Relaxed structures from a DFT study of interstitial C inside the layer in free-standing monolayer 2H-WS2

They can include metastable forms and reference structures, such as a clean host or a free molecule. Learned potentials proposed many of the starting structures, and made any amorphous part.

A slab (CS72W36, charge -1, net moment 1 μB), relaxed in rev-vdW-DF2:
109
Lattice="19.0394 0 0 -9.5197 16.4886 0 0 0 19" pbc="T T F"
S 7.933 15.541 7.229
S 3.156 1.821 8.526
S 6.34 1.829 8.511
S 9.526 1.829 8.511
S 12.71 1.821 8.526
S -1.587 4.558 8.522
S 1.578 4.562 8.517
S 4.755 4.575 8.51
S 7.933 4.579 8.507
S 11.111 4.575 8.51
S 14.288 4.562 8.517
S -3.173 7.321 8.507
S -0.001 7.321 8.507
S 3.173 7.327 8.507
S 6.347 7.333 8.508
S 9.519 7.333 8.507
S 12.693 7.327 8.507
S -4.764 10.08 8.507
S -1.587 10.077 8.505
S 1.59 10.08 8.507
S 4.767 10.09 8.513
S 7.933 10.097 8.52
S 11.099 10.09 8.512
S -6.362 12.836 8.522
S -3.178 12.828 8.509
S 0.005 12.828 8.509
S 3.189 12.836 8.522
S 6.366 12.864 8.537
S 9.5 12.864 8.537
S -7.989 15.58 8.546
S -4.779 15.574 8.52
S -1.587 15.573 8.511
S 1.606 15.574 8.52
S 4.815 15.58 8.546
S -0.019 1.779 8.551
S 15.885 1.779 8.551
C 7.934 15.617 8.924
W 1.577 2.739 10.107
W 4.755 2.745 10.089
W 7.933 2.746 10.082
W 11.111 2.745 10.089
W 14.289 2.739 10.106
W 17.453 2.739 10.116
W -3.171 5.493 10.088
W -0.002 5.493 10.088
W 3.169 5.494 10.083
W 6.345 5.497 10.08
W 9.521 5.497 10.08
W 12.697 5.494 10.083
W -4.759 8.244 10.079
W -1.587 8.243 10.079
W 1.586 8.244 10.08
W 4.76 8.249 10.081
W 11.107 8.249 10.081
W 7.933 8.251 10.084
W -6.348 10.994 10.087
W -3.174 10.992 10.08
W 0 10.992 10.08
W 3.175 10.994 10.087
W 6.346 11.006 10.099
W 9.52 11.006 10.099
W -7.939 13.75 10.113
W -4.763 13.74 10.091
W -1.587 13.739 10.083
W 1.59 13.74 10.091
W 4.766 13.749 10.113
W 7.933 13.788 10.127
W -6.361 16.483 10.107
W -3.177 16.486 10.086
W 0.004 16.486 10.086
W 3.188 16.483 10.107
W 6.372 16.459 10.161
W 9.495 16.46 10.162
S -0.001 1.843 11.701
S 3.173 1.832 11.674
S 6.347 1.831 11.659
S 9.519 1.831 11.659
S 12.693 1.832 11.674
S 15.867 1.843 11.701
S -1.587 4.587 11.672
S 1.586 4.584 11.666
S 4.759 4.582 11.657
S 7.933 4.581 11.654
S 11.107 4.582 11.657
S 14.281 4.584 11.666
S -3.173 7.331 11.656
S 0 7.331 11.656
S 3.173 7.33 11.654
S 6.346 7.33 11.655
S 9.52 7.33 11.655
S 12.694 7.33 11.654
S -4.758 10.075 11.656
S -1.587 10.075 11.654
S 1.585 10.075 11.656
S 4.758 10.077 11.662
S 7.933 10.08 11.664
S 11.108 10.077 11.662
S -6.343 12.819 11.671
S -3.171 12.822 11.658
S -0.002 12.822 11.658
S 3.169 12.819 11.671
S 6.348 12.824 11.688
S 9.518 12.824 11.688
S -7.921 15.562 11.708
S -4.757 15.57 11.668
S -1.587 15.571 11.658
S 1.584 15.57 11.667
S 4.748 15.562 11.708
S 7.933 15.563 11.771

A slab (CS72W36, charge -2), relaxed in rev-vdW-DF2:
109
Lattice="19.0394 0 0 -9.5197 16.4886 0 0 0 19" pbc="T T F"
S 8.007 14.967 7.446
S -0.474 1.429 8.064
S 6.312 12.742 8.224
S 9.509 1.843 8.338
S 12.68 1.858 8.334
S 15.773 1.943 8.304
S -1.557 4.579 8.345
S -3.164 7.326 8.344
S 0.002 7.318 8.342
S 3.16 7.306 8.33
S 6.345 7.305 8.334
S 9.526 7.312 8.346
S 4.747 10.042 8.29
S 7.946 10.038 8.307
S 11.13 10.047 8.328
S -4.75 10.068 8.333
S -1.588 10.076 8.321
S 1.578 10.065 8.303
S 9.592 12.736 8.266
S -6.326 12.819 8.323
S -3.174 12.829 8.323
S -0.009 12.827 8.302
S 3.161 12.822 8.263
S -1.598 15.583 8.327
S 1.585 15.588 8.296
S 4.803 15.62 8.261
S 6.318 1.834 8.352
S 3.085 1.857 8.404
S 1.558 4.523 8.371
S 4.743 4.565 8.366
S 7.928 4.574 8.351
S 11.107 4.584 8.356
S 14.276 4.607 8.354
S 12.699 7.324 8.352
S -7.941 15.591 8.356
S -4.78 15.591 8.351
C 8.021 16.387 8.428
W 7.941 13.694 9.715
W 15.889 0.111 9.828
W 4.783 13.749 9.795
W 3.163 0.008 9.946
W 6.343 -0.001 9.919
W 9.523 -0.001 9.894
W 0.021 0.072 9.933
W 4.745 2.741 9.949
W 7.922 2.741 9.922
W 11.098 2.746 9.92
W 17.46 2.713 9.874
W 14.251 2.784 9.934
W -3.165 5.499 9.922
W 0.029 5.508 9.942
W 3.162 5.501 9.936
W 6.34 5.49 9.925
W 9.517 5.49 9.928
W 12.694 5.503 9.935
W -4.75 8.246 9.92
W 4.753 8.237 9.894
W 7.93 8.233 9.906
W 11.11 8.238 9.922
W -1.578 8.255 9.91
W 1.586 8.253 9.903
W -6.337 10.985 9.904
W -3.166 10.998 9.901
W 0.006 11 9.883
W 3.174 10.993 9.857
W 6.337 10.97 9.853
W 9.534 10.965 9.887
W -4.753 13.743 9.908
W -1.583 13.742 9.892
W 1.593 13.746 9.858
W 11.099 13.729 9.872
W 3.186 16.487 9.868
W 1.564 2.797 10.047
S 7.922 15.523 11.333
S 4.756 10.09 11.443
S 3.21 12.844 11.405
S 6.371 12.846 11.359
S 9.477 12.838 11.401
S 1.608 15.562 11.445
S 4.796 15.562 11.4
S 3.175 1.825 11.545
S 6.345 1.823 11.505
S 9.515 1.816 11.487
S 12.685 1.802 11.483
S 15.864 1.85 11.484
S -0.028 1.85 11.534
S -1.578 4.572 11.488
S 4.756 4.586 11.507
S 7.927 4.574 11.499
S 11.104 4.573 11.504
S 14.287 4.602 11.512
S -3.155 7.334 11.492
S 3.175 7.348 11.486
S 6.338 7.334 11.484
S 9.513 7.329 11.494
S 12.699 7.338 11.502
S 0.005 7.354 11.496
S -4.749 10.085 11.484
S -1.573 10.095 11.474
S 1.601 10.101 11.457
S 7.92 10.085 11.458
S 11.109 10.08 11.482
S -6.357 12.825 11.467
S -3.162 12.827 11.476
S 0.023 12.834 11.451
S -7.928 15.531 11.506
S -4.757 15.563 11.497
S -1.574 15.566 11.475
S 1.596 4.634 11.554
